Relaxed structures from a DFT study of one In atom on free-standing graphene with a divacancy whose 4 rim atoms are replaced by N and O in turn

They can include metastable forms and reference structures, such as a clean host or a free molecule. Learned potentials proposed many of the starting structures, and made any amorphous part.

A slab (C66InN2O2), relaxed in r2SCAN+rVV10:
71
Lattice="14.7285 0 0 -7.3642 12.7552 0 0 0 14" pbc="T T F"
C 3.067 2.507 6.147
C 0.629 3.924 6.146
C 3.072 3.914 6.118
C 5.53 3.897 6.137
C 1.854 4.628 6.121
C 4.305 4.61 6.116
C 6.76 4.597 6.149
C 1.838 6.039 6.118
C 4.295 6.02 6.111
C 6.75 6.007 6.142
C 0.611 6.749 6.137
C 3.066 6.735 6.11
C 5.523 6.717 6.123
C 3.056 8.146 6.118
C 5.508 8.128 6.128
C 0.601 8.159 6.147
C 4.289 8.841 6.123
C 1.832 8.859 6.138
C 9.23 0.344 6.189
C 4.264 0.373 6.192
C 6.743 0.355 6.178
C 1.843 1.782 6.199
C 4.292 1.789 6.164
C 6.761 1.768 6.171
C 9.245 1.759 6.202
O -0.568 1.85 6.217
C 0.637 2.535 6.179
C 5.529 2.482 6.155
C 8.004 2.469 6.182
C 10.492 2.45 6.223
C 12.936 2.503 6.223
C -1.819 3.904 6.191
C 7.994 3.884 6.174
C 10.461 3.873 6.205
C -0.604 4.635 6.159
C 9.223 4.588 6.186
C 11.671 4.602 6.196
C -3.067 6.024 6.187
C -0.617 6.038 6.155
C 9.214 6.007 6.179
C -1.852 6.749 6.176
C 7.978 6.718 6.161
C 10.429 6.731 6.189
C 7.965 8.12 6.167
C -4.31 8.154 6.198
C -1.862 8.167 6.184
C 6.733 8.831 6.155
C -3.1 8.883 6.205
C -0.633 8.872 6.173
C 9.18 8.852 6.197
C 4.294 10.249 6.154
C 6.725 10.22 6.188
C -5.575 10.252 6.228
C -3.13 10.305 6.223
C -0.643 10.286 6.181
C 1.832 10.273 6.157
O 7.929 10.905 6.225
C -1.883 10.997 6.201
C 0.601 10.987 6.172
C 3.07 10.967 6.168
C 5.519 10.973 6.206
C -1.869 12.412 6.187
C 0.619 12.401 6.178
C 3.097 12.382 6.195
C 11.737 0.278 6.253
N 1.828 0.424 6.304
C 11.753 1.731 6.251
C -4.392 11.025 6.252
N 5.533 12.331 6.309
C -4.376 12.478 6.251
In 0 0.003 7.89

A slab (C66InN2O2), relaxed in r2SCAN+rVV10:
71
Lattice="14.7285 0 0 -7.3642 12.7552 0 0 0 14" pbc="T T F"
O 8.354 10.769 5.984
C -5.446 10.238 6.71
C -4.293 11.013 7.081
N 1.902 0.426 7.246
C 9.199 8.874 7.18
C -4.292 12.452 7.181
C 4.301 0.379 7.315
C 1.856 1.792 7.346
C -4.305 8.163 7.323
C -3.079 8.873 7.324
C -3.08 10.296 7.294
O -0.565 1.814 7.431
C 4.307 1.799 7.383
C 0.64 2.514 7.408
C 3.078 2.513 7.381
C 5.532 2.5 7.449
C 0.627 3.907 7.444
C 3.076 3.918 7.442
C 9.204 6.037 7.448
C -1.852 6.735 7.442
C 10.429 6.741 7.426
C -1.858 8.154 7.41
C 7.963 8.197 7.434
C -1.858 10.997 7.396
C -1.844 12.413 7.383
C 6.747 0.367 7.464
C 6.762 1.783 7.476
C 7.997 2.489 7.514
C 12.927 2.48 7.503
C -1.823 3.884 7.475
C 5.532 3.918 7.488
C 7.989 3.908 7.505
C 10.45 3.883 7.503
C -0.607 4.615 7.458
C 1.848 4.616 7.457
C 4.305 4.622 7.486
C 6.759 4.628 7.516
C 9.213 4.612 7.486
C 11.667 4.596 7.483
C -3.07 6.021 7.454
C -0.621 6.019 7.463
C 1.829 6.025 7.498
C 4.292 6.033 7.54
C 6.75 6.044 7.544
C 0.603 6.731 7.491
C 7.973 6.774 7.482
C 0.589 8.143 7.517
C -0.635 8.861 7.467
C -0.64 10.278 7.474
C 0.581 10.987 7.54
In 7.58 12.063 7.536
C 0.605 12.406 7.534
C 9.201 0.355 7.587
C 11.732 1.727 7.585
C 9.229 1.772 7.553
C 10.476 2.459 7.55
C 3.051 6.726 7.551
C 5.515 6.744 7.579
C 3.03 8.129 7.625
C 1.808 8.847 7.591
C 1.789 10.264 7.61
C 11.676 0.285 7.715
C 5.5 8.154 7.683
C 4.249 8.827 7.728
C 6.721 8.9 7.719
C 3 10.964 7.706
C 3.046 12.384 7.681
C 4.186 10.225 7.811
N 5.422 12.298 7.875
C 6.607 10.264 8.016
C 5.378 10.919 7.958
